Relaxed structures: Pnma PbBi2S4(100) on Fm-3m SrF2(111)

1 cell of PbBi2S4(100) on 4 of SrF2(111), with [010] along [10-1]; the film is strained by +0.0% and −2.6% in the plane and +1.2% along its normal. The learned potential PET-MAD placed the film on the substrate, for up to three pairs of terminations. DFT then relaxed up to 6 Å on each side of the interface, with the rest of the substrate held and the rest of the film rigid, and the same atoms of each slab alone.

The interface (16 Bi, 48 F, 8 Pb, 32 S and 24 Sr atoms), relaxed in r2SCAN+rVV10:
128
Lattice="4.0827 0 0 0 14.143 0 0 0 57.6" pbc="T T F"
F 0.004 0.002 7.278
F 2.046 3.538 7.278
F 0.004 7.074 7.278
F 2.046 10.609 7.278
Sr 2.043 1.178 8.094
Sr 0.002 4.714 8.094
Sr 2.043 8.249 8.094
Sr 0.002 11.785 8.094
F 0.004 2.357 8.932
F 2.045 5.893 8.932
F 0.004 9.428 8.932
F 2.045 12.964 8.932
F 2.043 1.18 10.57
F 0.001 4.716 10.57
F 2.043 8.252 10.57
F 0.001 11.787 10.57
Sr 4.081 2.357 11.41
Sr 2.039 5.893 11.41
Sr 4.081 9.429 11.41
Sr 2.039 12.965 11.41
F 0 0 12.247
F 2.041 3.536 12.247
F 0 7.072 12.247
F 2.041 10.607 12.247
F 0 2.357 13.913
F 2.041 5.893 13.913
F 0 9.429 13.913
F 2.041 12.964 13.913
Sr 0 0 14.747
Sr 2.041 3.536 14.747
Sr 0 7.072 14.747
Sr 2.041 10.607 14.747
F 2.041 1.179 15.58
F 0 4.714 15.58
F 2.041 8.25 15.58
F 0 11.786 15.58
F 0 0 17.247
F 2.041 3.536 17.247
F 0 7.072 17.247
F 2.041 10.607 17.247
Sr 2.041 1.179 18.08
Sr 0 4.714 18.08
Sr 2.041 8.25 18.08
Sr 0 11.786 18.08
F 0 2.357 18.914
F 2.041 5.893 18.914
F 0 9.429 18.914
F 2.041 12.964 18.914
F 2.041 1.179 20.58
F 0 4.714 20.58
F 2.041 8.25 20.58
F 0 11.786 20.58
Sr 0.001 2.338 21.395
Sr 2.042 5.901 21.415
Sr 0.003 9.424 21.39
Sr 2.044 12.973 21.443
F 2.042 3.547 22.196
F 2.047 10.594 22.221
F 0.004 0 22.309
F 0.001 7.058 22.28
F 0.003 2.44 23.845
F 0.015 9.399 23.846
F 2.042 5.878 23.937
F 2.053 12.895 23.92
Sr 2.043 3.499 24.615
Sr 2.061 10.563 24.672
Sr 0.008 7.119 24.78
Sr 0.01 14.125 24.857
F 2.051 1.235 25.257
F 2.053 8.262 25.507
F 0.027 11.568 25.598
F 4.07 4.699 25.651
S 2.112 13.114 27.423
S 0.071 1.788 28.079
Bi 0.113 4.437 28.2
Bi 0.061 11.549 28.306
S 0.09 7.317 28.403
Bi 2.119 0.621 29.546
S 2.114 10.085 29.573
S 2.165 4.463 29.875
Bi 2.144 7.543 30.155
S 0.069 12.94 30.566
S 0.09 8.886 32.092
Pb 2.141 10.902 32.185
S 2.146 1.638 32.282
Pb 0.115 3.815 32.331
S 2.147 5.859 33.201
Bi 0.106 0.309 33.951
Bi 0.101 7.551 34.379
S 0.103 11.773 34.563
S 0.107 3.01 34.941
S 2.144 9.034 35.411
S 2.145 0.275 35.786
Bi 2.148 4.487 35.976
Bi 2.143 11.74 36.4
S 0.106 6.187 37.152
S 0.106 10.273 38.023
Pb 2.145 8.163 38.133
Pb 0.106 1.087 38.165
S 2.146 3.196 38.274
S 2.144 13.26 39.143
Bi 0.103 4.667 39.895
Bi 0.106 11.566 40.324
S 0.106 7.344 40.51
S 0.101 1.967 40.891
S 2.146 10.083 41.352
S 2.147 4.7 41.732
Bi 2.142 0.487 41.922
Bi 2.148 7.378 42.347
S 0.102 12.93 43.098
S 0.103 8.846 43.971
Pb 0.102 3.888 44.108
Pb 2.147 10.955 44.079
S 2.145 1.78 44.219
S 2.147 5.859 45.091
Bi 0.107 0.256 45.885
Bi 0.105 7.494 46.238
S 0.102 11.76 46.337
S 0.107 3.059 47.053
S 2.147 9.025 47.247
S 2.146 0.233 47.734
Bi 2.151 4.671 48.085
Bi 2.139 11.558 48.25
S 0.104 6.416 49.004
Pb 0.108 1.718 49.537
Pb 2.157 8.389 49.913
S 0.101 10.528 49.952
S 2.146 3.398 50.329

The strained slab of Pnma PbBi2S4(100) alone (16 Bi, 8 Pb and 32 S atoms), relaxed in r2SCAN+rVV10:
56
Lattice="4.0827 0 0 0 14.143 0 0 0 36" pbc="T T F"
S 2.168 13.106 6.542
Bi 0.129 4.478 7.249
S 0.127 1.819 7.355
Bi 0.127 11.552 7.464
S 0.128 7.242 7.69
Bi 2.169 0.59 8.675
S 2.168 10.035 8.709
S 2.17 4.45 8.884
Bi 2.17 7.522 9.424
S 0.127 12.857 9.726
S 0.128 8.894 11.259
Pb 2.17 10.934 11.278
S 2.173 1.649 11.422
Pb 0.137 3.788 11.459
S 2.173 5.862 12.343
Bi 0.133 0.312 13.093
Bi 0.128 7.555 13.522
S 0.13 11.777 13.705
S 0.134 3.013 14.083
S 2.171 9.037 14.553
S 2.172 0.279 14.929
Bi 2.174 4.491 15.118
Bi 2.17 11.743 15.542
S 0.133 6.19 16.294
S 0.133 10.276 17.166
Pb 0.133 1.09 17.308
Pb 2.171 8.166 17.276
S 2.172 3.199 17.417
S 2.171 13.263 18.286
Bi 0.13 4.671 19.038
Bi 0.133 11.569 19.467
S 0.133 7.348 19.653
S 0.128 1.97 20.034
S 2.173 10.086 20.494
S 2.173 4.704 20.875
Bi 2.169 0.49 21.065
Bi 2.175 7.382 21.49
S 0.129 12.933 22.241
S 0.13 8.849 23.114
Pb 2.173 10.958 23.222
Pb 0.129 3.891 23.251
S 2.172 1.783 23.361
S 2.173 5.862 24.234
Bi 0.134 0.26 25.027
Bi 0.132 7.498 25.38
S 0.129 11.763 25.48
S 0.133 3.062 26.196
S 2.173 9.028 26.39
S 2.173 0.237 26.877
Bi 2.177 4.675 27.227
Bi 2.165 11.561 27.393
S 0.131 6.419 28.147
Pb 0.134 1.721 28.68
Pb 2.184 8.392 29.056
S 0.128 10.532 29.095
S 2.172 3.401 29.471

The interface (16 Bi, 48 F, 8 Pb, 32 S and 24 Sr atoms), relaxed in r2SCAN+rVV10:
128
Lattice="4.0827 0 0 0 14.143 0 0 0 57.6" pbc="T T F"
F 0.004 0.002 7.161
F 2.046 3.538 7.161
F 0.004 7.074 7.161
F 2.046 10.609 7.161
Sr 2.043 1.178 7.977
Sr 0.002 4.714 7.977
Sr 2.043 8.249 7.977
Sr 0.002 11.785 7.977
F 0.004 2.357 8.815
F 2.045 5.893 8.815
F 0.004 9.428 8.815
F 2.045 12.964 8.815
F 2.043 1.18 10.453
F 0.001 4.716 10.453
F 2.043 8.252 10.453
F 0.001 11.787 10.453
Sr 4.081 2.357 11.293
Sr 2.039 5.893 11.293
Sr 4.081 9.429 11.293
Sr 2.039 12.965 11.293
F 0 0 12.13
F 2.041 3.536 12.13
F 0 7.072 12.13
F 2.041 10.607 12.13
F 0 2.357 13.796
F 2.041 5.893 13.796
F 0 9.429 13.796
F 2.041 12.964 13.796
Sr 0 0 14.63
Sr 2.041 3.536 14.63
Sr 0 7.072 14.63
Sr 2.041 10.607 14.63
F 2.041 1.179 15.463
F 0 4.714 15.463
F 2.041 8.25 15.463
F 0 11.786 15.463
F 0 0 17.13
F 2.041 3.536 17.13
F 0 7.072 17.13
F 2.041 10.607 17.13
Sr 2.041 1.179 17.963
Sr 0 4.714 17.963
Sr 2.041 8.25 17.963
Sr 0 11.786 17.963
F 0 2.357 18.797
F 2.041 5.893 18.797
F 0 9.429 18.797
F 2.041 12.964 18.797
F 2.041 1.179 20.463
F 0 4.714 20.463
F 2.041 8.25 20.463
F 0 11.786 20.463
Sr 4.082 2.376 21.312
Sr 2.032 5.879 21.288
Sr 4.082 9.434 21.322
Sr 2.05 12.951 21.265
F 0.016 0.013 22.061
F 4.067 7.07 22.12
F 2.041 3.536 22.174
F 2.039 10.585 22.183
F 2.084 12.965 23.696
F 0.004 2.369 23.823
F 1.999 5.904 23.761
F 4.074 9.386 23.845
Sr 0.059 14.127 24.475
Sr 4.031 7.034 24.564
Sr 2.019 3.546 24.739
Sr 2.057 10.643 24.714
F 0.03 11.88 25.242
F 2.098 1.051 25.436
F 4.044 4.781 25.416
F 1.966 8.099 25.598
S 3.753 9.892 27.549
Pb 3.389 0.855 27.891
S 1.743 3.082 27.884
Pb 1.751 8.173 28.159
S 1.704 12.967 28.767
Bi 3.711 4.068 29.604
Bi 3.686 11.244 29.783
S 3.735 6.876 30.114
S 3.722 1.505 30.59
S 1.701 9.681 30.826
S 1.733 4.232 31.494
Bi 1.675 14.116 31.565
Bi 1.714 6.908 31.958
S 3.731 12.455 32.717
S 3.731 8.368 33.589
Pb 3.731 3.411 33.73
Pb 1.687 10.478 33.698
S 1.688 1.303 33.839
S 1.686 5.381 34.708
Bi 3.728 13.974 35.46
Bi 3.731 7.076 35.889
S 3.731 11.297 36.075
S 3.726 2.532 36.456
S 1.688 8.559 36.917
S 1.689 13.941 37.297
Bi 1.684 4.012 37.487
Bi 1.691 11.263 37.912
S 3.727 5.712 38.664
S 3.728 9.796 39.536
Pb 1.689 7.687 39.644
Pb 3.727 0.611 39.673
S 1.688 2.719 39.784
S 1.689 12.783 40.656
Bi 3.731 4.19 41.406
Bi 3.726 11.09 41.835
S 3.728 6.868 42.018
S 3.732 1.489 42.396
S 1.686 9.608 42.866
S 1.687 4.223 43.242
Bi 1.69 0.011 43.431
Bi 1.685 6.902 43.855
S 3.731 12.455 44.607
S 3.729 8.232 45.524
Pb 1.692 10.362 45.489
S 1.686 1.326 45.708
Pb 3.732 3.379 45.707
S 1.684 5.258 47.234
Bi 3.727 14.114 47.555
S 3.724 11.071 48.064
S 3.729 2.468 48.265
Bi 3.732 7.154 48.287
S 1.685 13.861 49.308
Bi 1.69 3.983 49.514
S 1.688 8.409 49.562
Bi 1.68 11.086 49.688
S 3.729 5.549 50.42

The strained slab of Pnma PbBi2S4(100) alone (16 Bi, 8 Pb and 32 S atoms), relaxed in r2SCAN+rVV10:
56
Lattice="4.0827 0 0 0 14.143 0 0 0 36" pbc="T T F"
S 3.728 10.006 6.55
Pb 3.719 0.874 6.925
S 1.69 2.935 6.904
Pb 1.686 8.336 7.315
S 1.689 12.994 7.875
Bi 3.719 4.023 8.633
Bi 3.727 11.287 8.791
S 3.728 6.842 9.138
S 3.728 1.48 9.615
S 1.687 9.646 9.829
S 1.688 4.219 10.505
Bi 1.687 14.104 10.615
Bi 1.688 6.907 10.981
S 3.728 12.459 11.768
S 3.728 8.373 12.64
Pb 1.684 10.483 12.749
Pb 3.728 3.416 12.782
S 1.685 1.307 12.891
S 1.683 5.386 13.759
Bi 3.725 13.978 14.511
Bi 3.728 7.08 14.94
S 3.728 11.301 15.127
S 3.723 2.536 15.507
S 1.685 8.563 15.968
S 1.686 13.945 16.348
Bi 1.682 4.016 16.538
Bi 1.688 11.267 16.963
S 3.724 5.716 17.715
S 3.725 9.8 18.587
Pb 3.724 0.615 18.724
Pb 1.686 7.691 18.695
S 1.685 2.723 18.835
S 1.686 12.787 19.708
Bi 3.728 4.194 20.457
Bi 3.723 11.095 20.886
S 3.725 6.873 21.07
S 3.729 1.493 21.447
S 1.684 9.612 21.917
S 1.684 4.227 22.293
Bi 1.687 0.015 22.483
Bi 1.683 6.906 22.906
S 3.728 12.459 23.658
Pb 1.689 10.366 24.54
S 3.726 8.237 24.575
S 1.683 1.33 24.759
Pb 3.73 3.383 24.759
S 1.681 5.262 26.285
Bi 3.724 14.118 26.607
S 3.721 11.075 27.115
S 3.727 2.472 27.317
Bi 3.729 7.158 27.338
S 1.682 13.865 28.359
Bi 1.687 3.987 28.565
S 1.685 8.413 28.613
Bi 1.677 11.09 28.739
S 3.727 5.553 29.471

The interface (16 Bi, 48 F, 8 Pb, 32 S and 24 Sr atoms), relaxed in r2SCAN+rVV10:
128
Lattice="4.0827 0 0 0 14.143 0 0 0 57.6" pbc="T T F"
F 0.004 0.002 6.649
F 2.046 3.538 6.649
F 0.004 7.074 6.649
F 2.046 10.609 6.649
Sr 2.043 1.178 7.465
Sr 0.002 4.714 7.465
Sr 2.043 8.249 7.465
Sr 0.002 11.785 7.465
F 0.004 2.357 8.303
F 2.045 5.893 8.303
F 0.004 9.428 8.303
F 2.045 12.964 8.303
F 2.043 1.18 9.941
F 0.001 4.716 9.941
F 2.043 8.252 9.941
F 0.001 11.787 9.941
Sr 4.081 2.357 10.781
Sr 2.039 5.893 10.781
Sr 4.081 9.429 10.781
Sr 2.039 12.965 10.781
F 0 0 11.617
F 2.041 3.536 11.617
F 0 7.072 11.617
F 2.041 10.607 11.617
F 0 2.357 13.284
F 2.041 5.893 13.284
F 0 9.429 13.284
F 2.041 12.964 13.284
Sr 0 0 14.118
Sr 2.041 3.536 14.118
Sr 0 7.072 14.118
Sr 2.041 10.607 14.118
F 2.041 1.179 14.951
F 0 4.714 14.951
F 2.041 8.25 14.951
F 0 11.786 14.951
F 0 0 16.618
F 2.041 3.536 16.618
F 0 7.072 16.618
F 2.041 10.607 16.618
Sr 2.041 1.179 17.451
Sr 0 4.714 17.451
Sr 2.041 8.25 17.451
Sr 0 11.786 17.451
F 0 2.357 18.285
F 2.041 5.893 18.285
F 0 9.429 18.285
F 2.041 12.964 18.285
F 2.041 1.179 19.951
F 0 4.714 19.951
F 2.041 8.25 19.951
F 0 11.786 19.951
Sr 4.082 2.353 20.779
Sr 2.048 5.881 20.751
Sr 4.081 9.437 20.792
Sr 2.038 12.969 20.785
F 4.076 0.012 21.619
F 2.04 3.535 21.623
F 0.011 7.057 21.596
F 2.038 10.604 21.632
F 2.069 5.866 23.23
F 2.022 13.006 23.243
F 4.081 2.378 23.256
F 4.079 9.371 23.307
Sr 0.041 6.994 24.024
Sr 4.069 0.025 24.102
Sr 2.043 3.519 24.107
Sr 2.013 10.66 24.124
F 4.045 11.841 24.791
F 2.032 1.202 24.916
F 0.005 4.699 24.935
F 2.083 8.14 24.977
Pb 3.525 8.489 27.227
S 1.783 10.556 27.219
S 1.782 6.36 28.229
Bi 3.735 11.785 28.87
S 3.785 0.461 29.181
Bi 3.729 4.639 29.236
S 3.785 9.205 29.91
S 1.745 3.205 30.332
S 1.778 11.896 30.715
Bi 1.738 7.679 30.779
Bi 1.758 0.488 30.958
S 3.787 5.8 31.619
S 3.787 1.809 32.919
Pb 1.743 3.919 33.028
Pb 3.787 10.995 33.061
S 1.744 8.886 33.17
S 1.743 12.965 34.038
Bi 3.784 7.415 34.79
Bi 3.787 0.516 35.219
S 3.787 4.738 35.406
S 3.782 10.116 35.786
S 1.745 2 36.247
S 1.745 7.382 36.628
Bi 1.741 11.595 36.817
Bi 1.747 4.704 37.242
S 3.783 13.295 37.994
S 3.784 3.236 38.866
Pb 1.745 1.127 38.974
Pb 3.783 8.194 39.003
S 1.744 10.302 39.114
S 1.745 6.223 39.987
Bi 3.787 11.774 40.736
Bi 3.782 4.531 41.165
S 3.784 0.309 41.349
S 3.788 9.072 41.726
S 1.743 3.048 42.197
S 1.744 11.807 42.572
Bi 1.746 7.595 42.762
Bi 1.742 0.343 43.185
S 3.787 5.895 43.938
S 3.787 1.809 44.809
Pb 1.743 3.919 44.919
Pb 3.787 10.995 44.951
S 1.744 8.886 45.06
S 1.744 12.852 46.394
Bi 3.788 7.561 46.974
Bi 3.784 0.577 47.257
S 3.788 4.788 47.336
S 3.783 10.213 47.614
S 1.744 2.074 48.221
S 1.747 7.497 48.756
Bi 1.74 11.664 48.754
Bi 1.756 4.729 49.124
S 3.782 13.358 49.709
Pb 1.736 1.546 50.905
S 3.772 3.437 50.965

The strained slab of Pnma PbBi2S4(100) alone (16 Bi, 8 Pb and 32 S atoms), relaxed in r2SCAN+rVV10:
56
Lattice="4.0827 0 0 0 14.143 0 0 0 38.4" pbc="T T F"
S 1.747 10.514 7.241
Pb 3.787 8.612 7.308
S 1.746 6.309 8.476
Bi 3.783 11.799 9.057
S 3.786 0.43 9.44
Bi 3.787 4.627 9.446
S 3.788 9.164 9.984
S 1.746 3.17 10.571
Bi 1.746 7.668 10.937
S 1.745 11.86 10.862
Bi 1.745 0.494 11.214
S 3.788 5.808 11.817
S 3.787 1.814 13.123
Pb 1.743 3.924 13.232
Pb 3.787 11 13.264
S 1.744 8.892 13.373
S 1.742 12.97 14.242
Bi 3.784 7.42 14.994
Bi 3.787 0.522 15.423
S 3.787 4.743 15.609
S 3.781 10.121 15.99
S 1.744 2.005 16.451
S 1.745 7.387 16.831
Bi 1.74 11.6 17.021
Bi 1.747 4.709 17.446
S 3.783 13.3 18.198
S 3.784 3.242 19.07
Pb 1.745 1.133 19.178
Pb 3.783 8.199 19.207
S 1.743 10.307 19.318
S 1.745 6.229 20.19
Bi 3.787 11.779 20.94
Bi 3.782 4.536 21.369
S 3.784 0.314 21.552
S 3.788 9.077 21.93
S 1.742 3.053 22.4
S 1.743 11.812 22.776
Bi 1.746 7.6 22.965
Bi 1.741 0.348 23.389
S 3.787 5.9 24.141
S 3.787 1.814 25.013
Pb 1.743 3.924 25.122
Pb 3.787 11 25.155
S 1.744 8.892 25.264
S 1.744 12.858 26.598
Bi 3.787 7.567 27.178
Bi 3.784 0.583 27.461
S 3.787 4.794 27.539
S 3.783 10.219 27.818
S 1.743 2.08 28.425
S 1.746 7.502 28.959
Bi 1.74 11.67 28.957
Bi 1.756 4.734 29.327
S 3.781 13.363 29.913
Pb 1.736 1.551 31.108
S 3.771 3.442 31.168
